Relaxed structures: Pnma PdSi(011) on F-43m GaP(100)

3 cells of PdSi(011) on 8 of GaP(100), with [100] along [001]; the film is strained by +3.1% and −2.9% in the plane and +0.1% along its normal. The learned potential PET-MAD placed the film on the substrate, for up to three pairs of terminations. DFT then relaxed up to 6 Å on each side of the interface, with the rest of the substrate held and the rest of the film rigid, and the same atoms of each slab alone.

The interface (56 Ga, 56 P, 48 Pd and 48 Si atoms), relaxed in r2SCAN+rVV10:
208
Lattice="3.8427 3.8427 0 -15.3709 15.3709 0 0 0 43.2" pbc="T T F"
Ga 1.922 1.923 7.019
Ga -1.921 5.766 7.019
Ga -5.764 9.609 7.019
Ga -9.606 13.451 7.019
P 1.925 4.096 7.15
P -1.918 7.939 7.15
P -5.761 11.782 7.15
P -9.603 15.625 7.15
P -1.916 3.591 7.15
P -5.759 7.434 7.15
P -9.602 11.277 7.15
P -13.444 15.119 7.15
Ga -3.838 3.842 8.597
Ga 0.003 3.841 8.598
Ga -7.681 7.685 8.597
Ga -3.84 7.684 8.598
Ga -11.523 11.527 8.597
Ga -7.683 11.527 8.598
Ga -15.366 15.37 8.597
Ga -11.525 15.369 8.598
P 0.007 1.92 9.982
P -3.836 5.762 9.982
P -0.002 5.763 9.98
P -7.679 9.605 9.982
P -3.845 9.605 9.98
P -11.521 13.448 9.982
P -7.687 13.448 9.98
P -11.53 17.291 9.98
Ga -1.92 1.922 11.329
Ga -5.763 5.765 11.329
Ga -1.917 5.763 11.336
Ga -9.605 9.607 11.329
Ga -5.759 9.606 11.336
Ga -9.602 13.449 11.336
Ga -13.448 13.45 11.329
Ga -13.445 17.291 11.336
P -1.921 3.843 12.69
P 1.921 3.843 12.69
P -5.764 7.685 12.69
P -1.921 7.685 12.69
P -9.607 11.528 12.69
P -5.764 11.528 12.69
P -13.45 15.371 12.69
P -9.607 15.371 12.69
Ga 0 0 14.048
Ga -3.843 3.843 14.048
Ga 0 3.843 14.048
Ga -7.685 7.685 14.048
Ga -3.843 7.685 14.048
Ga -11.528 11.528 14.048
Ga -7.685 11.528 14.048
Ga -11.528 15.371 14.048
P 0 1.921 15.407
P -3.843 5.764 15.407
P 0 5.764 15.407
P -7.685 9.607 15.407
P -3.843 9.607 15.407
P -11.528 13.45 15.407
P -7.685 13.45 15.407
P -11.528 17.292 15.407
Ga -1.921 1.921 16.766
Ga 1.921 1.921 16.766
Ga -5.764 5.764 16.766
Ga -1.921 5.764 16.766
Ga -9.607 9.607 16.766
Ga -5.764 9.607 16.766
Ga -13.45 13.45 16.766
Ga -9.607 13.45 16.766
P -1.921 3.843 18.124
P 1.921 3.843 18.124
P -5.764 7.685 18.124
P -1.921 7.685 18.124
P -9.607 11.528 18.124
P -5.764 11.528 18.124
P -13.45 15.371 18.124
P -9.607 15.371 18.124
Ga 0.001 3.899 19.449
Ga -3.841 7.638 19.443
Ga -3.839 3.844 19.502
Ga -7.682 7.693 19.462
Ga -7.691 11.562 19.484
Ga -11.527 15.33 19.487
Ga -11.53 19.201 19.458
Ga -11.527 11.529 19.55
P 0.017 1.959 20.716
P -3.837 9.566 20.73
P -7.672 9.633 20.801
P -11.55 17.264 20.793
P -3.837 5.776 20.861
P 0.018 5.769 20.87
P -7.68 13.426 20.956
P -11.535 13.462 20.963
Ga -1.815 1.966 22.127
Ga 1.876 1.955 22.107
Ga -5.714 9.567 22.093
Ga -1.983 9.576 22.132
Ga -1.913 5.798 22.241
Ga -9.516 9.544 22.241
Ga -9.716 17.333 22.235
Ga -9.604 13.458 22.381
P 2.069 3.858 23.427
P -5.908 7.684 23.426
P -5.414 11.4 23.535
P -13.809 15.474 23.511
P -1.834 3.827 23.57
P -1.885 7.752 23.62
P -9.486 11.419 23.684
P -9.774 15.468 23.694
Ga 0.191 4.266 24.742
Ga -3.951 7.394 24.674
Ga -7.393 11.244 24.67
Ga -11.874 15.571 24.711
Si 3.654 3.924 25.097
Si -7.509 7.601 25.124
Si 1.049 6.53 25.377
Si -4.721 5.179 25.489
Si -10.042 10.594 25.779
Si -9.16 16.323 25.766
Pd -0.556 2.34 26.412
Pd -3.201 9.233 26.524
Pd -11.424 17.27 26.49
Pd -1.188 6.899 26.613
Pd -7.765 9.671 26.591
Pd -5.611 7.79 26.748
Pd -6.429 12.226 26.716
Pd -10.783 12.767 26.699
Pd -8.38 14.248 26.916
Pd -12.795 14.738 26.888
Pd 1.836 3.845 26.962
Pd -2.723 4.539 26.978
Si -5.412 10.053 27.402
Si -13.762 16.901 27.422
Si -0.367 4.664 27.466
Si -3.456 6.859 27.488
Si -8.616 11.871 27.512
Si -10.561 15.1 27.526
Si -0.739 1.298 28.611
Si -5.891 6.425 28.64
Si -0.047 7.119 28.691
Si -11.031 11.57 28.747
Si -5.075 12.335 28.663
Si -10.291 17.451 28.666
Pd -2.292 8.005 29.442
Pd -6.674 8.716 29.411
Pd -7.36 13.108 29.449
Pd -1.569 3.526 29.454
Pd -11.813 13.801 29.471
Pd -12.496 18.22 29.451
Pd 0.818 4.98 29.726
Pd -3.716 5.592 29.719
Pd -4.301 10.158 29.733
Pd -8.834 10.758 29.769
Pd -9.457 15.28 29.793
Pd -13.972 15.86 29.77
Si 0.583 2.701 30.507
Si -1.417 5.825 30.501
Si -4.555 7.826 30.49
Si -6.514 10.97 30.506
Si -9.642 12.978 30.534
Si -11.681 16.091 30.53
Si -1.895 2.507 31.644
Si -7.019 7.63 31.644
Si -1.207 8.319 31.645
Si -12.142 12.754 31.644
Si -6.331 13.442 31.645
Si -11.454 18.566 31.645
Pd 1.706 4.051 32.4
Pd -2.75 4.717 32.396
Pd -3.418 9.175 32.4
Pd -7.874 9.84 32.396
Pd -8.541 14.298 32.4
Pd -12.998 14.964 32.396
Pd 0.248 1.644 32.714
Pd -0.343 6.176 32.712
Pd -4.875 6.767 32.714
Pd -5.467 11.299 32.712
Pd -9.999 11.891 32.714
Pd -10.59 16.423 32.712
Si -0.59 3.885 33.47
Si -2.584 7.015 33.468
Si -5.713 9.009 33.47
Si -7.708 12.139 33.468
Si -10.837 14.132 33.47
Si -12.831 17.263 33.468
Si -3.034 3.615 34.663
Si 2.811 4.336 34.667
Si -8.158 8.738 34.663
Si -2.312 9.46 34.667
Si -13.282 13.862 34.663
Si -7.436 14.583 34.667
Pd 0.565 5.14 35.286
Pd -3.836 5.859 35.283
Pd -4.558 10.264 35.286
Pd -8.96 10.983 35.283
Pd -9.682 15.387 35.286
Pd -14.083 16.107 35.283
Pd -0.807 2.75 35.559
Pd -1.448 7.234 35.553
Pd -5.931 7.874 35.559
Pd -6.572 12.357 35.553
Pd -11.054 12.997 35.559
Pd -11.695 17.481 35.553
Si 1.489 3.012 36.288
Si -1.707 4.939 36.285
Si -3.635 8.135 36.288
Si -6.831 10.063 36.285
Si -8.758 13.259 36.288
Si -11.955 15.186 36.285

The strained slab of Pnma PdSi(011) alone (48 Pd and 48 Si atoms), relaxed in r2SCAN+rVV10:
96
Lattice="3.8427 3.8427 0 -15.3709 15.3709 0 0 0 24" pbc="T T F"
Si -4.767 5.438 6.693
Si 1.006 6.088 6.693
Si -9.891 10.562 6.693
Si -4.118 11.211 6.693
Si -15.015 15.685 6.694
Si -9.241 16.335 6.693
Pd -0.542 2.5 7.52
Pd -1.179 6.986 7.52
Pd -5.665 7.623 7.52
Pd -6.303 12.109 7.52
Pd -10.789 12.747 7.52
Pd -11.427 17.233 7.52
Pd 1.944 3.937 7.749
Pd -2.616 4.5 7.748
Pd -3.179 9.06 7.748
Pd -7.74 9.623 7.748
Pd -8.303 14.184 7.748
Pd -12.864 14.747 7.748
Si -0.3 4.763 8.36
Si -3.443 6.744 8.36
Si -5.423 9.886 8.36
Si -8.566 11.867 8.36
Si -10.547 15.01 8.36
Si -13.69 16.991 8.36
Si -0.713 1.289 9.567
Si -5.837 6.413 9.567
Si 0.031 7.157 9.567
Si -10.96 11.536 9.567
Si -5.092 12.281 9.567
Si -10.216 17.404 9.567
Pd -1.525 3.532 10.345
Pd -2.212 7.968 10.345
Pd -6.648 8.656 10.345
Pd -7.336 13.092 10.345
Pd -11.772 13.78 10.345
Pd -12.459 18.215 10.345
Pd 0.838 5.003 10.655
Pd -3.684 5.606 10.655
Pd -4.286 10.127 10.655
Pd -8.807 10.73 10.655
Pd -9.409 15.251 10.655
Pd -13.931 15.854 10.655
Si 0.624 2.701 11.419
Si -1.381 5.82 11.418
Si -4.5 7.825 11.419
Si -6.505 10.944 11.418
Si -9.624 12.948 11.419
Si -11.628 16.068 11.418
Si -1.874 2.506 12.554
Si -6.998 7.629 12.554
Si -1.186 8.318 12.554
Si -12.121 12.753 12.554
Si -6.31 13.441 12.554
Si -11.434 18.565 12.554
Pd 1.727 4.05 13.309
Pd -2.729 4.715 13.305
Pd -3.397 9.173 13.309
Pd -7.853 9.839 13.305
Pd -8.521 14.297 13.309
Pd -12.977 14.963 13.305
Pd 0.269 1.643 13.623
Pd -0.322 6.174 13.621
Pd -4.854 6.766 13.623
Pd -5.446 11.298 13.621
Pd -9.978 11.89 13.623
Pd -10.569 16.422 13.621
Si -0.569 3.884 14.38
Si -2.563 7.014 14.377
Si -5.692 9.007 14.38
Si -7.687 12.138 14.377
Si -10.816 14.131 14.38
Si -12.81 17.261 14.377
Si -3.014 3.614 15.572
Si 2.832 4.335 15.576
Si -8.137 8.737 15.572
Si -2.291 9.458 15.576
Si -13.261 13.861 15.572
Si -7.415 14.582 15.576
Pd 0.586 5.139 16.195
Pd -3.815 5.858 16.192
Pd -4.537 10.262 16.195
Pd -8.938 10.982 16.192
Pd -9.661 15.386 16.195
Pd -14.062 16.105 16.192
Pd -0.786 2.749 16.468
Pd -1.427 7.232 16.462
Pd -5.91 7.872 16.468
Pd -6.551 12.356 16.462
Pd -11.033 12.996 16.468
Pd -11.674 17.48 16.462
Si 1.51 3.011 17.197
Si -1.686 4.938 17.195
Si -3.614 8.134 17.197
Si -6.81 10.062 17.195
Si -8.737 13.258 17.197
Si -11.934 15.185 17.195

The interface (56 Ga, 56 P, 48 Pd and 48 Si atoms), relaxed in r2SCAN+rVV10:
208
Lattice="3.8427 3.8427 0 -15.3709 15.3709 0 0 0 44.8" pbc="T T F"
P -1.919 3.831 7.087
P -5.761 7.674 7.087
P -9.604 11.517 7.087
P -13.447 15.36 7.087
Ga -3.376 3.841 8.78
Ga -0.467 3.842 8.785
Ga -7.219 7.684 8.78
Ga -4.31 7.685 8.785
Ga -11.062 11.527 8.78
Ga -8.153 11.527 8.785
Ga -14.904 15.369 8.78
Ga -11.996 15.37 8.785
P 0.002 1.92 10.062
P -3.841 5.763 10.062
P 0 5.765 10.062
P -7.683 9.605 10.062
P -3.843 9.608 10.062
P -11.526 13.448 10.062
P -7.686 13.45 10.062
P -11.528 17.293 10.062
Ga 1.923 1.947 11.442
Ga 1.922 5.737 11.441
Ga -1.92 5.79 11.442
Ga -5.763 9.632 11.442
Ga -1.92 9.58 11.441
Ga -5.763 13.422 11.441
Ga -9.606 13.475 11.442
Ga -9.606 17.265 11.441
P -1.922 3.842 12.785
P 1.921 3.842 12.812
P -5.765 7.684 12.785
P -1.922 7.685 12.812
P -9.608 11.527 12.785
P -5.765 11.527 12.812
P -13.451 15.37 12.785
P -9.608 15.37 12.812
Ga 0 0 14.151
Ga -3.843 3.843 14.151
Ga 0 3.843 14.151
Ga -7.685 7.685 14.151
Ga -3.843 7.685 14.151
Ga -11.528 11.528 14.151
Ga -7.685 11.528 14.151
Ga -11.528 15.371 14.151
P 0 1.921 15.509
P -3.843 5.764 15.509
P 0 5.764 15.509
P -7.685 9.607 15.509
P -3.843 9.607 15.509
P -11.528 13.45 15.509
P -7.685 13.45 15.509
P -11.528 17.292 15.509
Ga -1.921 1.921 16.868
Ga 1.921 1.921 16.868
Ga -5.764 5.764 16.868
Ga -1.921 5.764 16.868
Ga -9.607 9.607 16.868
Ga -5.764 9.607 16.868
Ga -13.45 13.45 16.868
Ga -9.607 13.45 16.868
P -1.921 3.843 18.227
P 1.921 3.843 18.227
P -5.764 7.685 18.227
P -1.921 7.685 18.227
P -9.607 11.528 18.227
P -5.764 11.528 18.227
P -13.45 15.371 18.227
P -9.607 15.371 18.227
Ga 0 0 19.585
Ga -3.843 3.843 19.585
Ga 0 3.843 19.585
Ga -7.685 7.685 19.585
Ga -3.843 7.685 19.585
Ga -11.528 11.528 19.585
Ga -7.685 11.528 19.585
Ga -11.528 15.371 19.585
P 0.078 1.913 20.928
P -3.944 5.757 20.905
P -0.008 5.772 20.942
P -7.622 9.62 20.931
P -11.583 13.444 20.926
P -7.671 13.457 20.901
P -3.844 9.609 20.982
P -11.511 17.295 20.994
Ga -1.848 1.896 22.222
Ga -2.033 5.769 22.19
Ga -9.56 9.692 22.207
Ga -9.633 13.448 22.177
Ga -5.748 9.612 22.385
Ga -1.943 9.597 22.395
Ga -13.419 17.31 22.393
Ga -9.598 17.265 22.403
P -1.885 3.849 23.497
P -9.614 11.598 23.604
P -5.725 11.69 23.576
P -9.579 15.217 23.634
P 1.934 3.934 23.707
P -2.093 7.579 23.663
P -5.723 7.674 23.797
P -13.397 15.379 23.787
Ga -0.013 7.332 24.665
Ga -7.673 11.768 24.879
Ga -0.072 4.301 24.968
Ga -7.618 15.047 25.01
Ga 0.024 0.247 25.085
Ga -7.719 7.802 25.059
Ga -11.451 15.084 25.136
Ga -3.864 7.604 25.372
P -3.901 5.284 26.045
P -0.068 2.338 26.195
P -7.139 9.935 26.156
P -12.237 13.07 26.297
Si -4.984 10.49 26.893
Si -7.019 13.727 27.092
Si -10.229 15.736 27.11
Si 0.191 5.63 27.154
Si -1.802 8.766 27.345
Si -11.97 18.704 27.321
Pd -4.093 8.467 27.845
Pd -8.552 9.053 27.929
Pd -1.407 1.882 28.145
Pd 1.121 3.179 28.11
Pd -3.357 4.043 28.143
Pd -9.216 13.522 28.093
Pd -13.598 14.111 28.192
Pd -1.919 6.475 28.349
Pd -7.1 11.475 28.291
Pd -6.46 6.95 28.445
Pd -11.589 12.049 28.422
Pd -12.172 16.557 28.465
Si -1.058 4.2 28.943
Si -9.404 11.184 28.932
Si 0.828 0.931 29.002
Si -6.228 9.265 29.011
Si -4.245 6.22 29.094
Si -11.3 14.357 29.102
Si -3.796 9.507 30.134
Si -5.799 12.61 30.107
Si 1.365 4.439 30.152
Si -0.662 7.547 30.209
Si -8.902 14.61 30.196
Si -10.929 17.719 30.262
Pd -2.253 2.855 30.937
Pd 2.119 2.188 30.969
Pd -2.966 7.294 30.99
Pd -7.429 7.964 30.971
Pd -8.081 12.39 30.965
Pd -12.533 13.079 30.998
Pd -0.803 5.246 31.248
Pd -0.207 0.69 31.294
Pd -5.352 5.84 31.314
Pd -5.945 10.328 31.263
Pd -10.461 10.928 31.251
Pd -11.075 15.464 31.328
Si -0.002 3.019 32.038
Si -3.11 4.996 32.04
Si -5.131 8.13 32.046
Si -8.251 10.109 32.03
Si -10.238 13.218 32.049
Si -13.362 15.266 32.064
Si 2.492 3.195 33.177
Si 0.523 6.35 33.177
Si -2.632 8.319 33.177
Si -4.601 11.474 33.177
Si -7.755 13.443 33.177
Si -9.724 16.598 33.177
Pd -1.11 1.652 33.928
Pd -1.776 6.108 33.932
Pd -6.234 6.776 33.928
Pd -6.899 11.232 33.932
Pd -11.357 11.9 33.928
Pd -12.023 16.356 33.932
Pd 0.349 4.059 34.244
Pd -4.183 4.651 34.246
Pd -4.775 9.183 34.244
Pd -9.306 9.775 34.246
Pd -9.898 14.307 34.244
Pd -14.43 14.898 34.246
Si 1.189 1.819 35
Si -1.942 3.813 35.003
Si -3.935 6.942 35
Si -7.065 8.936 35.003
Si -9.059 12.066 35
Si -12.189 14.06 35.003
Si 1.631 5.211 36.195
Si -1.491 7.214 36.199
Si -3.493 10.334 36.195
Si -6.614 12.337 36.199
Si -8.616 15.458 36.195
Si -11.738 17.461 36.199
Pd 0.033 0.567 36.815
Pd -0.687 4.968 36.818
Pd -5.091 5.69 36.815
Pd -5.81 10.092 36.818
Pd -10.214 10.814 36.815
Pd -10.934 15.215 36.818
Pd 1.407 2.954 37.085
Pd -3.077 3.596 37.091
Pd -3.717 8.078 37.085
Pd -8.2 8.719 37.091
Pd -8.84 13.202 37.085
Pd -13.324 13.843 37.091
Si -0.887 2.695 37.818
Si -2.815 5.892 37.82
Si -6.011 7.819 37.818
Si -7.938 11.015 37.82
Si -11.135 12.943 37.818
Si -13.062 16.139 37.82
